Relaxed surfaces of SiHf3Sr4B8O24 (P-1)

Miller indices refer to the conventional cell with roughly a = 17.1 Å, b = 4.9 Å, c = 6.1 Å, alpha = 89.8°, beta = 62.7°, gamma = 89.9°. A slab's termination, or an adsorbate's site, needn't be the most stable one. Unless it was free, the lattice is the bulk crystal's, which may come from another functional.

A (100) slab (8 B, 3 Hf, 24 O, 1 Si and 4 Sr atoms), relaxed in r2SCAN+rVV10 with the first 24 atoms held:
40
Lattice="4.9144 0 0 0.0234 6.1389 0 0 0 32.7883" pbc="T T F"
O 3.685 5.354 12.333
B 0.08 5.619 12.597
B 2.461 2.052 12.826
O 3.828 2.176 13.065
O 0.455 0.187 13.7
O 1.471 2.535 13.664
Si 4.917 1.734 14.44
Sr 2.472 4.803 14.44
O 3.449 0.933 15.217
O 4.465 3.281 15.181
O 1.092 1.293 15.816
B 2.459 1.416 16.055
B 4.864 3.988 16.284
O 1.258 4.253 16.548
O 3.915 4.575 17.083
O 2.825 1.883 17.298
Sr 4.895 0.591 18.016
Hf 2.398 3.696 18.182
O 2.005 5.548 19.021
O 0.771 2.789 19.055
O 3.501 3.199 19.84
B 4.855 3.287 20.026
B 2.5 6.093 20.183
O 3.83 0.087 20.358
O 1.184 5.81 9.22
B 4.768 5.879 9.468
O 3.927 4.782 9.618
O 4.123 0.927 9.826
Hf 2.553 5.972 10.649
Sr 4.867 2.945 10.945
O 2.1 1.664 11.54
O 1.087 5.028 11.86
O 1.553 0.456 21.065
O 0.446 3.765 21.222
Sr 2.518 2.53 22.034
Hf 0.037 5.624 22.096
O 3.417 4.508 23.013
O 3.557 0.65 23.162
B 2.75 5.678 23.327
O 1.413 5.705 23.557

A (2-11) slab (40 B, 15 Hf, 120 O, 5 Si and 20 Sr atoms), relaxed in r2SCAN+rVV10 with the first 76 atoms held:
200
Lattice="7.8783 0 0 -3.4452 15.4735 0 0 0 36.4713" pbc="T T F"
Sr 6.974 3.643 14.52
Hf 1.403 11.678 14.504
O 4.665 2.825 15.246
O -1.901 14.823 15.237
O 0.339 1.553 15.331
O 3.334 5.634 15.288
O -0.016 6.979 15.336
O -1.481 9.617 15.334
O 3.13 10.943 15.347
O 1.683 13.506 15.432
O 3.511 14.979 15.899
O 1.885 3.186 16.032
O 4.988 7.14 16.08
O 0.207 11.113 16.097
B 4.251 5.995 16.24
B 2.711 13.917 16.225
B 1.292 1.964 16.26
B -0.528 9.962 16.259
B 0.163 6.191 16.443
B -1.657 14.189 16.443
B 4.803 2.235 16.478
B 3.262 10.158 16.463
O -0.572 5.04 16.606
O 2.525 9.013 16.622
O -2.25 12.967 16.671
O 4.002 1.174 16.804
O 5.83 2.647 17.271
O 4.384 5.21 17.355
O 1.116 6.536 17.368
O -0.349 9.174 17.367
O 4.179 10.519 17.415
O -0.704 14.6 17.372
O 1.536 1.33 17.465
O 2.848 13.327 17.457
Si 3.08 0.679 18.236
Sr 7.019 0.679 18.236
Hf 6.11 4.475 18.198
Hf 1.358 8.416 18.236
Sr 5.297 8.416 18.236
Sr 0.539 12.51 18.182
Sr 2.176 4.322 18.289
Hf 4.483 12.357 18.273
O 4.624 0.029 19.006
O -0.133 3.505 19.015
O 3.419 2.232 19.099
O 6.414 6.313 19.057
O 3.064 7.658 19.105
O 1.599 10.296 19.103
O -1.668 11.622 19.116
O -3.115 14.185 19.201
O 2.158 0.185 19.668
O 4.965 3.865 19.801
O 0.19 7.819 19.849
O 3.287 11.792 19.865
B 4.372 2.643 20.029
B -0.547 6.674 20.008
B 2.552 10.641 20.028
B -2.088 14.597 19.994
B 0.004 2.915 20.246
B 3.243 6.87 20.212
B -1.536 10.837 20.231
B 1.423 14.868 20.211
O 2.508 5.719 20.374
O 5.605 9.692 20.391
O 0.83 13.646 20.439
O 7.082 1.853 20.572
O 1.032 3.326 21.039
O -0.415 5.889 21.124
O 4.196 7.215 21.137
O 2.731 9.853 21.135
O 2.376 15.279 21.141
O 4.616 2.009 21.234
O -0.619 11.198 21.183
O -1.95 14.007 21.225
Hf 1.312 5.154 21.967
Sr 3.619 13.189 21.951
O 0.851 4.056 9.18
O 3.758 8.202 9.187
O -0.896 14.066 9.201
B 1.664 5.129 9.425
O 1.282 6.467 9.447
B 4.666 9.194 9.393
O -0.3 11.729 9.38
O 4.394 10.562 9.49
B -0.042 13.11 9.473
B 6.069 1.309 9.594
O 5.847 2.685 9.61
O 5.06 0.372 9.71
O 7.399 1.019 9.688
O -1.888 8.919 9.725
O 2.966 4.967 9.877
O 1.231 13.364 10.093
Hf -0.16 2.972 10.518
Hf -1.658 10.829 10.544
Hf 3.003 6.965 10.576
Sr 2.165 11.056 10.581
Sr -0.766 7.022 10.727
Sr -2.487 14.856 10.657
Sr 3.799 2.887 10.87
Si 1.442 14.791 11.017
O 1.493 1.971 11.325
O 0.031 10.023 11.439
O 4.758 6.306 11.466
O 0.021 4.767 11.62
O 3.095 8.8 11.719
O -1.619 12.646 11.707
O 2.95 14.308 11.657
O 0.061 14.385 12.008
O 4.921 0.828 12.062
O 1.681 6.432 12.167
O 4.962 10.295 12.198
O 6.692 2.432 12.288
B 1.012 5.255 12.443
B -0.565 13.184 12.393
B 4.178 9.2 12.48
B 1.639 1.528 12.642
B 4.926 5.541 12.608
B 6.064 1.292 12.696
B 0.156 9.406 12.655
O 4.182 4.397 12.803
B 3.201 13.509 12.776
O -0.533 8.254 12.89
O 2.582 12.287 12.86
O 0.906 0.461 13.049
O 2.646 2.061 13.389
O 5.868 5.89 13.539
O 1.292 4.575 13.602
O 4.437 8.48 13.626
O 1.027 9.897 13.589
O -0.204 12.633 13.59
O 4.123 13.875 13.713
O 6.393 0.67 13.865
Sr -2.538 11.728 14.328
Sr 3.895 0.042 14.426
Hf 3.009 3.815 14.424
Sr 2.165 7.717 14.352
Hf 6.135 7.724 14.48
Si -3.426 15.47 14.518
Sr 2.265 1.317 22.045
Si 6.141 1.362 21.953
Hf 4.458 9.108 21.991
Hf -0.294 13.017 22.047
Sr 5.253 5.104 22.143
Sr 0.55 9.115 22.119
O 7.646 0.689 22.607
O 6.47 2.957 22.758
O -1.722 8.352 22.845
O 2.919 4.199 22.882
O 1.688 6.935 22.883
O 4.726 10.942 22.932
O 1.423 12.257 22.869
O 0.069 14.771 23.083
O 5.254 0.898 23.422
O 0.133 4.545 23.611
O 3.248 8.578 23.582
B -0.486 3.323 23.695
O -1.467 12.435 23.668
B 0.096 0.066 23.775
B 2.559 7.426 23.817
B 1.076 15.304 23.829
B -2.211 11.291 23.863
B -1.463 7.632 23.992
B 1.703 11.577 24.028
B 3.28 3.648 24.079
O 3.902 14.4 24.183
O 5.631 6.537 24.273
O 1.034 10.4 24.305
O 1.239 0.53 24.41
O 2.654 2.447 24.463
O -0.235 2.524 24.814
O 4.334 4.186 24.765
O -0.379 8.032 24.752
O 2.694 12.065 24.851
O 2.684 6.809 25.032
O -2.043 10.526 25.005
O 1.222 14.861 25.146
Si 1.273 2.041 25.454
Sr -1.084 13.945 25.601
Sr 3.481 9.81 25.744
Sr 5.202 1.976 25.814
Sr 0.55 5.776 25.89
Hf 4.373 6.003 25.927
Hf -0.288 9.867 25.895
Hf 2.875 13.86 25.953
O 1.484 3.468 26.379
O -0.251 11.865 26.594
O 4.603 7.913 26.746
O 6.64 0.339 26.783
O 1.1 0.986 26.761
B 0.092 0.049 26.877
O -3.132 14.147 26.861
B 2.757 3.722 26.998
O 6.199 6.27 26.981
O 1.433 10.365 27.024
B 1.051 11.703 27.046
O 3.015 5.103 27.092
B 5.927 7.638 27.078
O 3.611 2.766 27.27
O -1.043 8.63 27.284
O 1.864 12.776 27.291

A (21-1) slab (48 B, 18 Hf, 144 O, 6 Si and 24 Sr atoms), relaxed in r2SCAN+rVV10 with the first 80 atoms held:
240
Lattice="7.8783 0 0 -0.0091 19.7476 0 0 0 32.5838" pbc="T T F"
O 3.41 17.654 13.606
O 3.334 3.013 13.741
O 3.318 7.988 13.858
O 3.402 12.864 13.937
O 7.306 1.623 14.138
O 7.323 6.615 14.229
O 7.347 11.57 14.326
O 7.073 16.284 14.268
B 4.363 17.209 14.52
O 7.736 18.54 14.522
B 4.251 2.519 14.631
Hf 6.11 0.042 14.736
B 4.27 7.505 14.719
Sr 2.167 19.622 14.678
O 4.384 1.161 14.752
O 7.862 3.845 14.798
Sr 2.217 4.998 14.815
Hf 6.156 4.998 14.815
O 4.449 6.151 14.833
B 4.429 12.524 14.763
O 7.695 13.863 14.816
Sr 2.212 14.872 14.815
Si 6.151 14.872 14.815
O 4.607 15.88 14.815
B 0.163 2.49 14.912
O 0.05 8.835 14.878
Hf 6.201 9.953 14.895
B -0.005 17.219 14.868
B 0.182 7.476 15
Sr 2.257 10.121 14.953
O 4.566 11.203 15.108
B 0.061 12.534 15.111
O 4.956 18.173 15.305
O 4.988 3.381 15.402
O 5.229 13.459 15.363
O 5.005 8.373 15.493
O 1.022 16.879 15.694
O 1.116 2.008 15.773
O 1.099 6.983 15.89
O 1.014 12.089 16.025
O 6.49 15.216 16.559
O 6.414 0.575 16.694
O 6.398 5.55 16.811
O 6.482 10.426 16.89
O 2.499 18.932 17.091
O 2.525 4.177 17.182
O 2.275 13.846 17.221
O 2.548 9.132 17.279
B 7.443 14.771 17.473
O 2.938 16.102 17.475
B 7.331 0.081 17.584
Sr 5.247 17.184 17.631
B 7.35 5.067 17.672
B 7.509 10.086 17.716
Hf 1.303 17.352 17.689
O 7.455 18.47 17.705
O 3.064 1.407 17.751
Hf 1.358 2.56 17.768
Sr 5.297 2.56 17.768
O 7.529 3.713 17.786
O 3.13 6.397 17.831
Hf 1.403 7.515 17.848
O 2.897 11.425 17.769
Si 1.353 12.434 17.768
Sr 5.292 12.434 17.768
O 7.687 13.442 17.767
B 3.075 14.781 17.821
B 3.243 0.052 17.865
Sr 5.337 7.683 17.906
B 3.262 5.038 17.953
O 7.646 8.765 18.061
B 3.141 10.096 18.064
O 0.431 11.021 18.316
O 0.158 15.735 18.258
O 0.19 0.943 18.355
O 0.207 5.935 18.446
O 4.103 14.441 18.647
O 4.187 19.317 18.726
O 4.179 4.545 18.843
O 4.094 9.651 18.978
O 4.807 7.849 8.025
O 1.301 6.257 8.201
O 1.302 11.266 8.229
O 4.853 17.726 8.228
O 4.862 2.384 8.266
O 1.41 3.507 8.343
O 4.784 12.748 8.285
O 0.823 1.132 8.399
O 6.168 5.937 8.547
O 1.376 16.351 8.462
B 5.894 7.345 8.566
Sr 3.867 4.687 8.708
O 1.684 8.601 8.713
Sr 3.923 9.998 8.724
O 6.303 10.964 8.709
O 1.692 13.632 8.651
O 6.357 15.975 8.74
B 6.038 17.354 8.666
B 5.951 12.337 8.753
Sr 3.93 0.098 8.936
B 1.511 2.233 8.856
B 6.033 2.153 8.861
Hf 7.86 4.902 8.921
B 1.906 7.259 8.919
B 1.852 12.296 8.938
Sr 3.962 15.021 8.878
Hf 0.068 9.85 9.044
Hf 0.124 14.874 9.087
O 6.422 0.824 9.176
O 1.553 18.673 9.16
O 6.844 8.139 9.279
B 1.851 17.33 9.295
O 7.024 18.188 9.263
Si 0.038 19.641 9.285
O 6.798 3.205 9.39
O 6.873 13.195 9.41
O 2.432 2.051 9.865
O 2.769 6.855 9.919
O 2.635 11.949 10.024
O 2.75 16.864 10.251
O 0.221 5.444 10.806
O 0.237 0.164 10.946
O 0.2 10.402 10.947
O 0.31 15.359 11
O 4.188 4.083 11.153
O 4.256 9.068 11.202
O 4.274 14.047 11.341
O 3.977 18.725 11.328
O 4.602 1.254 11.519
B 1.144 4.975 11.739
Sr 6.925 2.315 11.77
Hf 2.979 2.504 11.762
O 4.802 6.287 11.829
Hf 3.096 7.447 11.827
Sr 6.987 7.494 11.816
B 1.207 9.945 11.803
O 4.836 11.292 11.845
B 1.348 14.968 11.846
B 1.321 19.57 11.752
O 1.243 3.628 11.91
B 4.942 4.927 11.944
O 1.375 8.599 11.878
Hf 3.12 12.426 11.901
O 4.667 16.318 11.915
Si 3.102 17.282 11.903
Sr 6.984 17.414 11.887
B 4.746 19.689 11.903
B 4.963 9.934 11.995
Sr 7.017 12.573 11.967
O 1.564 18.256 12.014
O 1.435 13.639 12.129
B 4.879 14.977 12.158
O 1.939 0.837 12.419
O 1.88 5.861 12.461
O 1.927 10.827 12.545
O 2.163 15.853 12.471
O 5.78 19.388 12.743
O 5.873 4.424 12.817
O 5.862 9.457 12.919
O 5.817 14.504 13.074
O 1.687 12.801 19.51
O 1.642 17.848 19.665
O 1.64 3.133 19.767
O 1.724 7.918 19.841
O 5.577 16.478 20.039
O 5.633 1.696 20.123
O 5.342 11.452 20.113
O 5.574 6.72 20.164
B 2.625 12.329 20.426
O 6.069 13.666 20.455
B 2.571 2.63 20.64
O 5.94 9.049 20.57
Sr 0.487 14.732 20.616
B 2.541 17.371 20.589
O 6.27 3.93 20.674
B 2.758 7.616 20.681
Sr 0.52 9.892 20.697
Si 4.402 10.024 20.681
O 2.837 10.987 20.668
B 6.156 12.337 20.738
Hf 4.384 14.879 20.682
O 2.668 16.013 20.739
O 6.129 18.706 20.706
Sr 0.526 0.064 20.767
Hf 4.417 0.111 20.757
O 2.712 1.27 20.755
B 6.369 2.583 20.845
Hf 4.534 5.054 20.822
Sr 0.589 5.243 20.814
B 6.183 7.735 20.832
B 6.297 17.36 20.781
O 2.911 6.304 21.065
O 3.23 13.258 21.243
O 3.527 8.58 21.256
O 3.325 3.475 21.431
O 3.248 18.237 21.382
O 7.276 7.393 21.638
O 7.194 11.946 21.584
O 7.304 16.903 21.637
O 7.292 2.114 21.778
O 4.754 10.441 22.333
O 4.87 15.356 22.56
O 4.744 0.703 22.664
O 5.081 5.507 22.718
O 0.715 4.352 23.194
O 0.631 14.11 23.173
Si 7.466 7.664 23.298
O 0.48 9.117 23.321
B 5.653 9.975 23.289
O 0.66 19.166 23.305
O 1.091 6.734 23.408
O 5.951 8.632 23.424
Hf 7.38 12.431 23.497
Hf 7.436 17.455 23.54
Sr 3.583 7.46 23.648
B 5.652 15.01 23.646
B 5.607 0.299 23.665
Hf 7.531 2.655 23.663
B 6.002 5.325 23.728
B 1.48 5.404 23.722
Sr 3.542 12.285 23.706
O 1.147 11.33 23.844
B 1.553 14.969 23.831
Sr 3.646 2.87 23.876
B 1.466 9.951 23.918
O 5.812 13.673 23.933
O 1.201 16.341 23.874
Sr 3.581 17.307 23.86
O 5.82 18.704 23.871
B 1.619 0.212 24.018
O 1.345 1.621 24.037
O 6.128 10.955 24.122
O 6.104 4.051 24.241
O 6.691 6.426 24.184
O 2.652 5.173 24.318
O 2.72 14.557 24.298
O 6.212 1.3 24.383
O 2.651 9.579 24.356
O 6.202 16.039 24.355
O 2.697 19.456 24.559

A (-211) slab (48 B, 18 Hf, 144 O, 6 Si and 24 Sr atoms), relaxed in r2SCAN+rVV10 with the first 80 atoms held:
240
Lattice="7.849 0 0 0.0167 19.7737 0 0 0 34.2677" pbc="T T F"
O 4.498 2.904 14.458
O 4.571 7.567 14.728
O 4.465 12.808 14.672
O 4.457 17.869 14.669
O 0.537 1.653 15.033
O 0.691 11.389 15.019
O 0.628 16.413 14.954
O 0.701 6.331 15.221
B 3.503 2.561 15.357
Sr 5.666 0.163 15.537
B 3.52 7.192 15.527
B 3.551 17.338 15.549
O 7.855 18.635 15.54
O 0.083 8.571 15.602
B 3.577 12.304 15.586
O 0.031 13.598 15.584
Hf 1.682 0.047 15.657
O 3.366 1.236 15.706
O 0.233 3.944 15.656
Si 1.724 4.904 15.654
Sr 5.649 4.904 15.654
O 3.216 5.863 15.652
Hf 1.766 9.76 15.651
Hf 1.733 14.791 15.654
Sr 5.657 14.791 15.654
O 3.434 15.983 15.724
B 7.737 17.277 15.721
B 7.778 2.615 15.78
Sr 5.632 9.644 15.771
O 3.46 10.946 15.768
B 7.764 12.243 15.759
B 7.795 7.246 15.951
O 2.748 3.477 16.087
O 2.912 8.154 16.274
O 2.775 18.192 16.288
O 2.838 13.168 16.354
O 6.727 2.24 16.58
O 6.858 11.712 16.639
O 6.849 16.773 16.636
O 6.8 6.903 16.85
O 1.436 5.356 17.418
O 1.378 0.547 17.629
O 1.403 15.26 17.632
O 1.508 10.019 17.688
O 5.414 18.865 17.914
O 5.323 4.105 17.993
O 5.477 13.841 17.98
O 5.487 8.783 18.181
B 0.441 5.013 18.317
B 0.472 0.016 18.509
O 4.776 1.314 18.5
Sr 2.604 2.615 18.497
B 0.458 9.644 18.487
B 0.515 14.756 18.547
O 4.818 16.05 18.544
Hf 6.469 2.499 18.617
O 5.02 6.396 18.616
Sr 2.587 7.356 18.614
Si 6.511 7.356 18.614
O 0.153 8.315 18.612
O 4.87 11.023 18.562
Hf 6.553 12.212 18.611
Sr 2.595 17.242 18.614
Hf 6.52 17.242 18.614
O 0.304 3.688 18.666
B 4.715 5.067 18.74
Sr 2.569 12.096 18.731
O 0.398 13.397 18.728
B 4.702 14.695 18.719
O 0.372 18.435 18.684
B 4.675 19.729 18.681
B 4.732 9.698 18.911
O 7.535 5.928 19.047
O 7.545 0.87 19.248
O 7.699 10.606 19.234
O 7.625 15.62 19.314
O 3.665 4.692 19.54
O 3.795 14.164 19.599
O 3.787 19.225 19.596
O 3.738 9.355 19.81
O 0.548 3.344 8.273
O 1.722 13.709 8.804
O 1.786 8.602 8.884
O 6.713 6.324 9.002
O 6.734 16.365 9.028
O 2.914 17.818 8.959
O 6.744 11.313 9.082
B 1.055 2.53 9.243
O 1.047 1.131 9.306
O 6.24 8.674 9.364
O 6.167 13.67 9.396
O 6.427 1.354 9.463
O 1.689 6.169 9.482
O 1.732 11.271 9.466
O 6.513 18.756 9.494
Hf 0.032 4.815 9.599
B 1.398 7.517 9.647
Sr 3.942 9.906 9.627
B 1.411 12.608 9.591
Sr 3.831 15.271 9.613
B 6.071 7.337 9.656
Hf 0.144 9.818 9.747
B 6.056 12.324 9.701
Hf 0.067 14.808 9.75
B 6.239 17.398 9.729
B 1.795 17.601 9.652
Sr 4.105 19.711 9.732
O 6.085 3.731 9.815
Si 7.671 0.145 9.945
O 1.496 16.283 10.032
B 5.847 2.418 10.104
Sr 3.76 4.829 10.09
O 0.986 18.61 10.245
O 1.549 3.259 10.326
O 5.102 6.977 10.612
O 0.607 13.008 10.643
O 0.585 7.926 10.683
O 5.096 11.929 10.651
O 5.25 17.165 10.682
O 4.799 2.131 10.985
O 7.497 0.604 11.585
O 7.718 4.975 11.682
O 7.641 10.312 11.675
O 7.496 15.346 11.671
O 3.67 14.014 11.922
O 3.716 8.999 11.971
O 3.688 19.058 12.053
O 3.709 3.936 12.355
B 6.526 0.19 12.499
B 6.606 4.72 12.466
O 3.125 16.233 12.542
O 3.116 6.176 12.583
Hf 4.827 7.375 12.624
B 6.689 9.895 12.579
O 3.048 11.176 12.634
Hf 4.76 12.365 12.631
B 6.591 14.899 12.587
Sr 0.864 17.392 12.557
Si 4.7 2.487 12.729
Sr 0.913 2.594 12.655
O 6.229 3.423 12.678
B 2.971 14.874 12.728
Hf 4.804 17.42 12.684
B 2.979 0.165 12.844
O 3.207 1.516 12.809
O 6.475 8.56 12.826
B 2.95 9.817 12.776
Sr 0.79 12.377 12.838
O 6.412 13.572 12.833
O 6.489 18.641 12.822
Sr 0.738 7.149 12.905
B 2.975 4.881 13.03
O 5.709 1.066 13.157
O 6.033 5.761 13.155
O 5.982 10.814 13.306
O 5.905 15.825 13.333
O 1.978 19.458 13.627
O 2.097 9.242 13.683
O 2.09 14.389 13.659
O 1.976 4.544 13.914
O 6.26 7.716 20.354
O 6.138 3.017 20.584
O 6.274 12.575 20.64
O 6.162 17.644 20.608
O 2.348 16.208 20.935
O 2.253 1.445 20.961
O 2.203 6.498 21.113
O 2.527 11.194 21.111
B 5.261 7.379 21.238
O 1.761 3.699 21.442
Sr 7.498 5.11 21.363
B 5.257 12.094 21.424
O 1.763 13.392 21.446
O 1.84 18.461 21.435
Sr 7.462 19.655 21.429
B 5.286 2.442 21.492
Si 3.536 9.772 21.539
O 5.029 10.743 21.459
B 5.282 17.159 21.54
O 5.187 1.083 21.634
Hf 3.408 4.884 21.644
O 2.006 8.836 21.59
Sr 7.323 9.665 21.613
Hf 3.448 14.613 21.584
Hf 3.492 19.668 21.636
B 1.546 2.364 21.688
O 5.12 6.083 21.685
Sr 7.388 14.64 21.711
O 5.127 15.8 21.726
B 1.661 17.134 21.681
B 1.629 7.539 21.802
B 1.71 12.07 21.769
O 4.526 8.323 21.913
O 4.565 12.975 22.214
O 4.52 3.26 22.296
O 4.583 18.019 22.346
O 0.595 1.947 22.593
O 0.518 7.284 22.586
O 0.757 16.686 22.597
O 0.739 11.655 22.683
O 3.436 10.128 23.283
O 3.14 0.33 23.616
O 7.651 4.333 23.584
O 3.002 14.868 23.586
O 7.645 19.025 23.624
O 3.134 5.282 23.655
O 6.686 9 23.942
O 7.266 13.423 24.023
Sr 4.476 7.431 24.177
B 2.389 9.842 24.163
O 6.756 15.75 24.236
Si 0.564 12.114 24.323
Hf 0.243 2.441 24.521
O 2.15 8.528 24.453
Sr 4.147 12.322 24.536
B 2.014 14.635 24.538
Hf 0.337 17.224 24.518
Sr 4.293 2.353 24.64
B 6.838 4.742 24.621
B 2.164 4.922 24.612
B 6.457 14.432 24.616
B 2.196 19.708 24.567
Hf 0.354 7.444 24.668
Sr 4.422 16.761 24.655
B 6.841 19.425 24.677
O 6.503 0.989 24.802
O 6.547 6.091 24.786
O 1.809 10.905 24.804
O 1.739 13.276 24.773
O 1.996 3.586 24.904
O 2.085 18.363 24.872
B 7.181 9.729 25.024
O 7.189 11.128 24.962
O 1.492 0.946 25.186
O 1.519 15.668 25.24
O 1.523 5.935 25.265
O 5.339 14.215 25.309
O 6.449 3.657 25.384
O 6.53 18.324 25.464
O 7.688 8.915 25.995
